Relaxed surfaces of Ba2V2O5 (P4/mmm)

Miller indices refer to the conventional cell with roughly a = 4.0 Å, c = 8.4 Å. A slab's termination, or an adsorbate's site, needn't be the most stable one. Unless it was free, the lattice is the bulk crystal's, which may come from another functional.

A (102) slab (16 Ba, 40 O and 16 V atoms), relaxed in r2SCAN:
72
Lattice="7.8499 0 0 0 11.312 0 0 0 27.1043" pbc="T T F"
O 1.962 10.442 8.082
O 5.887 1.702 8.316
O 3.926 5.909 9.115
O 7.849 5.909 9.115
Ba 3.947 3.031 9.262
Ba 7.828 3.031 9.262
Ba 0.033 8.827 9.326
Ba 3.892 8.827 9.326
V 5.887 0.322 9.367
V 1.962 0.091 9.475
O 4.027 0.242 9.453
O 7.748 0.242 9.453
V 1.962 5.818 9.486
V 5.887 5.94 9.466
O 1.962 1.704 10.42
O 5.887 4.347 10.497
O 1.962 7.419 10.487
O 5.887 7.429 10.49
O 1.962 4.441 10.594
O 5.887 10.163 10.673
O 1.962 10.177 10.821
O 4.003 3.022 12.023
O 7.772 3.022 12.023
V 1.962 3.017 12.07
V 1.962 8.657 12.099
V 5.887 8.677 12.058
O 3.933 8.766 12.13
O 7.842 8.766 12.13
Ba 3.938 0.254 12.202
Ba 7.837 0.254 12.202
V 5.887 3.182 12.242
Ba 3.93 5.912 12.197
Ba 7.845 5.912 12.197
O 1.962 1.567 13.55
O 5.887 4.533 13.539
O 1.962 7.337 13.549
O 5.887 1.659 13.562
O 1.962 4.463 13.573
O 5.887 7.428 13.562
Ba 0.005 3.083 14.915
Ba 3.92 3.083 14.915
V 1.962 5.814 14.87
Ba 0.013 8.741 14.909
Ba 3.912 8.741 14.909
O 0.008 0.23 14.982
O 3.917 0.23 14.982
V 5.887 0.338 15.012
V 5.887 5.979 15.041
V 1.962 0.318 15.054
O 0.078 5.974 15.088
O 3.847 5.974 15.088
O 5.887 10.13 16.29
O 1.962 10.145 16.439
O 5.887 4.555 16.517
O 1.962 1.567 16.621
O 5.887 1.577 16.624
O 1.962 4.649 16.615
O 5.887 7.292 16.692
V 1.962 3.055 17.646
V 5.887 3.177 17.626
V 5.887 8.904 17.637
V 1.962 8.674 17.744
O 0.102 8.754 17.658
O 3.823 8.754 17.658
Ba 3.958 0.168 17.786
Ba 7.817 0.168 17.786
Ba 0.022 5.965 17.849
Ba 3.903 5.965 17.849
O 0.001 3.087 17.996
O 3.924 3.087 17.996
O 1.962 7.293 18.795
O 5.887 9.866 19.029

A (111) slab (16 Ba, 40 O and 16 V atoms), relaxed in r2SCAN with the first 26 atoms held:
72
Lattice="9.0413 0 0 -3.4078 10.5655 0 0 0 26.3105" pbc="T T F"
O 2.861 2.381 11.779
O 2.009 5.022 11.779
V 6.523 5.02 11.777
O 1.157 7.664 11.779
O 0.305 10.305 11.779
V 4.819 10.303 11.777
Ba 0.261 3 12.466
Ba -1.443 8.283 12.466
V 3.04 0.98 13.156
O 7.554 0.978 13.154
O 6.702 3.62 13.154
V 1.336 6.263 13.156
O 5.85 6.261 13.154
O 4.998 8.903 13.154
O 4.782 1.542 13.78
Ba 3.93 4.184 13.78
O 3.078 6.825 13.78
Ba 2.226 9.466 13.78
O 2.009 2.106 14.406
V 6.523 2.104 14.404
O 1.157 4.747 14.406
O 0.305 7.389 14.406
V 4.819 7.387 14.404
O -0.547 10.03 14.406
Ba 0.261 0.084 15.094
Ba -1.443 5.367 15.094
O 5.792 7.692 7.996
V 5.09 1.681 8.202
O 6.852 2.134 8.168
Ba 5.376 5 8.506
Ba 3.874 9.702 8.517
O 3.886 2.697 9.043
O 4.785 0.116 9.08
O 3.027 5.256 9.252
O 2.12 8.092 9.27
V -0.743 2.676 9.413
V -2.308 7.998 9.412
O 0.961 3.202 9.551
Ba 0.609 5.998 9.646
O -0.632 8.567 9.58
Ba 2.157 0.71 9.784
O 8.348 1.126 10.307
O 7.427 3.953 10.291
V 3.005 3.884 10.448
O 6.642 6.485 10.371
O 5.778 9.191 10.36
V 1.294 9.149 10.453
O 4.747 4.417 11.116
O 3.029 9.738 11.145
Ba 3.858 7.074 11.197
Ba 5.615 1.803 11.291
V -0.434 8.608 15.834
O 6.578 0.735 15.935
O 5.873 3.235 15.937
V 1.431 3.403 15.861
O 4.946 6.102 15.928
O 4.049 8.553 15.949
Ba 2.133 6.52 16.337
Ba 3.544 1.144 16.448
O 3.162 3.97 16.508
O 1.379 9.19 16.563
O 0.881 1.933 16.82
V 5.022 4.499 16.875
O -1.58 9.594 16.876
V 3.089 9.78 16.878
O 0.342 4.459 17.288
O -0.629 7.151 17.251
Ba 7.756 2.221 17.872
Ba 5.866 8.028 17.869
O 6.533 5.025 18.032
V -0.735 5.601 18.069
O 3.993 10.054 18.328

A (103) slab (20 Ba, 50 O and 20 V atoms), relaxed in r2SCAN:
90
Lattice="7.8499 0 0 0 14.3174 0 0 0 26.9642" pbc="T T F"
O 0.638 8.413 7.69
O 3.755 8.792 7.933
Ba 0.018 5.932 7.956
O 1.972 13.15 8.132
V 5.401 8.303 8.597
V 2.11 8.356 8.601
O 5.902 1.313 8.905
Ba 0.004 11.249 9.011
Ba 3.896 11.373 9.047
O 5.923 6.762 9.406
O 1.97 6.753 9.451
V 5.877 14.066 9.64
V 1.91 13.791 9.694
O 7.749 13.916 9.703
O 4.035 13.963 9.72
O 5.896 9.622 9.837
O 1.967 9.596 9.956
Ba 3.908 2.419 10.105
Ba 0.002 2.404 10.169
O 7.733 5.106 10.404
O 4.012 5.143 10.618
V 2.01 5.177 10.65
O 5.884 12.333 10.611
O 1.951 12.3 10.742
V 5.835 5.243 10.826
O 1.958 0.828 11.001
Ba 7.786 7.935 11.331
Ba 3.945 7.904 11.436
O 1.953 3.538 11.71
O 5.893 3.467 11.662
V 1.954 10.545 11.726
V 5.874 10.66 11.687
O 3.916 10.688 11.782
O 7.841 10.682 11.766
O 1.931 6.305 12.349
O 5.916 6.274 12.369
Ba 0.01 13.403 12.416
Ba 3.887 13.42 12.418
O 3.973 1.834 12.794
O 7.784 1.833 12.812
V 1.968 1.884 12.805
O 1.946 9.088 12.945
V 5.866 1.964 13.02
O 5.883 9.072 12.96
Ba 3.92 4.626 13.495
Ba 7.845 4.629 13.464
V 1.941 7.291 13.939
O 1.958 0.182 14
O 5.871 0.166 14.014
O 3.86 7.421 14.146
O 0.048 7.419 14.165
V 5.893 7.37 14.154
Ba 3.935 10.168 14.544
Ba 7.811 10.151 14.542
O 5.856 2.949 14.611
O 1.992 2.98 14.59
O 5.878 5.717 15.25
O 3.916 12.89 15.193
O 7.841 12.883 15.178
V 5.879 13.026 15.234
O 1.968 5.787 15.297
V 1.95 12.911 15.273
Ba 0.02 1.35 15.523
Ba 3.862 1.319 15.628
O 5.884 8.427 15.958
V 1.911 4.012 16.132
O 5.876 11.271 16.217
O 0.088 4.111 16.342
V 5.936 4.077 16.31
O 1.961 11.239 16.349
O 3.809 4.148 16.556
Ba 3.927 6.85 16.79
Ba 7.834 6.835 16.855
O 5.892 13.975 17.004
O 1.971 13.95 17.123
O 0.113 9.608 17.239
V 1.951 9.505 17.32
O 3.827 9.655 17.258
V 5.832 9.78 17.266
O 5.896 2.502 17.508
O 1.998 2.491 17.551
Ba 7.821 12.199 17.912
Ba 3.929 12.323 17.948
O 1.978 7.941 18.056
V 6.035 0.898 18.358
V 1.476 0.951 18.362
O 5.902 10.422 18.827
O 7.681 0.463 19.025
Ba 3.942 3.322 19.003
O 4.563 0.842 19.269

A (101) slab (12 Ba, 30 O and 12 V atoms), relaxed in r2SCAN:
54
Lattice="7.8499 0 0 0 9.0413 0 0 0 26.4075" pbc="T T F"
Ba 0 0.257 8.128
O 3.925 6.341 8.526
O 0 6.547 8.527
O 1.87 2.105 9.032
O 5.98 2.105 9.032
V 2.048 6.565 8.951
V 5.802 6.565 8.951
Ba 3.925 3.659 9.445
Ba 0 3.847 9.596
O 1.934 8.29 9.625
O 5.916 8.29 9.625
O 1.99 5.447 10.38
O 5.86 5.447 10.38
V 2.03 0.998 10.454
V 5.82 0.998 10.454
O 0 1.063 10.604
O 3.925 1.263 10.666
Ba 0 7.434 11.485
Ba 3.925 7.46 11.493
O 0 4.574 12.205
O 3.925 4.568 12.225
O 1.985 0.228 12.385
O 5.865 0.228 12.385
V 1.982 4.724 12.373
V 5.868 4.724 12.373
Ba 0 1.952 13.143
O 1.963 6.486 13.203
O 5.887 6.486 13.203
Ba 3.925 1.978 13.265
O 1.939 3.702 14.022
O 5.911 3.702 14.022
V 1.943 8.248 14.032
V 5.906 8.248 14.032
O 0 8.403 14.182
O 3.925 8.397 14.201
Ba 0 5.51 14.912
Ba 3.925 5.538 14.921
O 0 2.669 15.742
O 3.925 2.869 15.805
V 1.895 2.929 15.953
V 5.955 2.929 15.953
O 1.935 7.522 16.025
O 5.915 7.522 16.025
Ba 3.925 0.081 16.81
O 1.989 4.68 16.781
O 5.86 4.68 16.781
Ba 0 0.27 16.956
O 2.055 1.825 17.374
O 5.795 1.825 17.374
V 1.875 6.405 17.456
V 5.975 6.405 17.456
O 3.925 6.423 17.881
O 0 6.633 17.885
Ba 3.925 3.676 18.277

A (001) slab (16 Ba, 40 O and 16 V atoms), relaxed in r2SCAN with the first 36 atoms held:
72
Lattice="5.5507 0 0 0 11.1015 0 0 0 30.1564" pbc="T T F"
Ba 0 0 11.972
Ba 2.775 2.775 11.972
Ba 0 5.551 11.972
Ba 2.775 8.326 11.972
O 1.388 1.388 13.913
O 4.163 1.388 13.913
O 1.388 4.163 13.913
O 4.163 4.163 13.913
O 1.388 6.938 13.913
O 4.163 6.938 13.913
O 1.388 9.714 13.913
O 4.163 9.714 13.913
V 2.775 0 14.112
V 0 2.775 14.112
V 2.775 5.551 14.112
V 0 8.326 14.112
Ba 0 0 16.045
O 2.775 0 16.045
O 0 2.775 16.045
Ba 2.775 2.775 16.045
Ba 0 5.551 16.045
O 2.775 5.551 16.045
O 0 8.326 16.045
Ba 2.775 8.326 16.045
V 2.775 0 17.978
V 0 2.775 17.978
V 2.775 5.551 17.978
V 0 8.326 17.978
O 1.388 1.388 18.177
O 4.163 1.388 18.177
O 1.388 4.163 18.177
O 4.163 4.163 18.177
O 1.388 6.938 18.177
O 4.163 6.938 18.177
O 1.388 9.714 18.177
O 4.163 9.714 18.177
O 2.816 0.034 7.884
O 5.544 2.78 7.878
O 2.727 5.519 7.875
O 5.547 8.322 7.877
Ba 2.772 2.77 7.991
Ba 5.535 5.598 7.994
Ba 2.778 8.331 8.01
Ba 0.013 11.054 7.997
V 2.768 5.557 9.734
V 5.549 2.775 9.755
V 2.782 11.092 9.754
V 0.003 8.327 9.86
O 1.407 1.374 9.975
O 4.231 1.448 9.975
O 1.318 4.106 9.97
O 4.133 4.182 9.978
O 1.405 6.912 10
O 4.167 6.946 9.98
O 1.382 9.7 9.978
O 4.149 9.738 9.996
Ba 2.775 8.33 20.025
Ba 0 11.08 20.029
Ba 2.775 2.776 20.089
Ba 0 5.567 20.084
O 2.776 5.391 20.53
O 0 2.968 20.622
O 1.392 9.693 22.04
O 4.159 9.693 22.04
V 0 2.193 22.214
V 2.775 6.109 22.182
V -0.001 8.481 22.195
V 2.775 10.925 22.207
O 1.47 1.279 22.306
O 4.08 1.279 22.305
O 1.285 6.985 22.281
O 4.264 6.986 22.283

A (110) slab (32 Ba, 80 O and 32 V atoms, net moment 0.1 μB), relaxed in r2SCAN:
144
Lattice="9.8565 0 0 -2.6473 18.3474 0 0 0 26.9015" pbc="T T F"
O 1.776 2.062 8.025
O 5.276 2.599 8.026
O 7.695 7.001 7.994
O 5.381 11.236 8.025
O -0.976 11.773 8.026
O 1.443 16.174 7.994
Ba 4.956 0.119 8.963
O 0.447 7.013 9.01
Ba -1.296 9.292 8.963
O 4.052 16.187 9.01
Ba 1.783 4.553 9.112
O 3.552 9.148 9.126
Ba 5.387 13.727 9.112
O 7.157 18.322 9.126
V 8.491 6.021 9.181
Ba 5.339 6.935 9.191
V 2.239 15.195 9.181
Ba -0.913 16.109 9.191
Ba 8.356 2.437 9.328
O 6.868 4.711 9.296
Ba 2.104 11.61 9.328
O 0.616 13.885 9.296
V 1.416 1.108 9.352
V 5.431 3.562 9.399
V 5.021 10.282 9.352
V -0.821 12.735 9.399
V 1.913 8.043 9.516
V 5.518 17.217 9.516
O 2.61 0.092 10.31
O 4.184 4.587 10.252
O 6.214 9.266 10.31
O 7.789 13.761 10.252
O 7.326 0.166 10.46
O -0.45 4.676 10.498
O 2.786 6.832 10.528
O 1.074 9.34 10.46
O 3.154 13.85 10.498
O 6.391 16.005 10.528
O 1.058 2.385 10.607
O 4.662 11.558 10.607
O 5.777 2.348 10.7
O 7.853 7.076 10.731
O -0.475 11.522 10.7
O 1.601 16.25 10.731
O 5.269 6.95 11.895
O -0.983 16.124 11.895
Ba 3.441 2.383 12.049
O 8.352 2.371 11.956
V 0.148 3.555 12.01
V 3.632 5.844 11.991
Ba 0.274 6.906 12.043
V 6.844 8.04 12.029
O 2.1 11.544 11.956
Ba 7.046 11.556 12.049
V 3.753 12.729 12.01
V 7.237 15.018 11.991
Ba 3.878 16.079 12.043
V 0.592 17.214 12.029
V 6.725 1.239 12.124
Ba 6.891 4.691 12.118
V 0.473 10.413 12.124
Ba 0.639 13.865 12.118
Ba 0.057 0.093 12.162
Ba 3.661 9.266 12.162
O 2.584 0.121 13.35
O 6.189 9.295 13.35
O 1.034 2.435 13.417
O 4.332 4.587 13.352
O -0.537 4.749 13.4
O 2.724 6.854 13.414
O 1.161 9.156 13.405
O 4.639 11.609 13.417
O -1.92 13.761 13.352
O 3.067 13.922 13.4
O 6.329 16.028 13.414
O 4.766 18.33 13.405
O 5.868 2.271 13.561
O 7.731 7.019 13.553
O -0.384 11.445 13.561
O 1.48 16.193 13.553
Ba 5.19 6.919 14.697
Ba -1.062 16.093 14.697
V 1.761 1.203 14.786
Ba 8.499 2.411 14.764
V 5.198 3.527 14.838
Ba 1.849 4.609 14.785
V 2.023 8.13 14.764
V 5.366 10.376 14.786
Ba 2.247 11.585 14.764
V -1.054 12.701 14.838
Ba 5.453 13.782 14.785
V 5.628 17.303 14.764
Ba 4.985 0.026 14.852
O 0.077 0.053 14.888
V 8.396 5.712 14.876
Ba -1.267 9.2 14.852
O 3.682 9.226 14.888
V 2.145 14.885 14.876
O 6.808 4.678 15.006
O 0.556 13.852 15.006
O 2.662 0.047 16.205
O 7.337 0.022 16.223
O -0.436 4.77 16.176
O 1.085 9.196 16.223
O 6.267 9.221 16.205
O 3.169 13.944 16.176
O 1.128 2.344 16.328
O 4.309 4.527 16.287
O 4.733 11.518 16.328
O -1.943 13.7 16.287
O 2.63 7.026 16.379
O 6.235 16.2 16.379
O 5.755 2.314 16.55
O -0.497 11.488 16.55
O 7.792 6.969 16.677
O 1.54 16.143 16.677
V 3.453 5.706 17.331
V 7.057 14.88 17.331
Ba 0.071 0.157 17.525
V 6.941 1.277 17.458
V 6.515 7.984 17.525
Ba 3.675 9.331 17.525
V 0.689 10.451 17.458
V 0.263 17.158 17.525
O 8.428 2.387 17.593
O 2.176 11.561 17.593
Ba 3.331 2.239 17.73
V 0.188 3.696 17.702
Ba 6.893 4.632 17.702
O 5.09 6.813 17.705
Ba 6.936 11.413 17.73
V 3.793 12.87 17.702
Ba 0.641 13.805 17.702
O -1.162 15.987 17.705
O 2.006 4.69 17.869
Ba 0.271 6.981 17.915
O 5.611 13.864 17.869
Ba 3.876 16.155 17.915
O 6.575 0.386 18.832
O 0.324 9.559 18.832
O -0.589 4.67 18.895
O 6.616 9.013 18.853
O 3.016 13.844 18.895
O 0.364 18.187 18.853
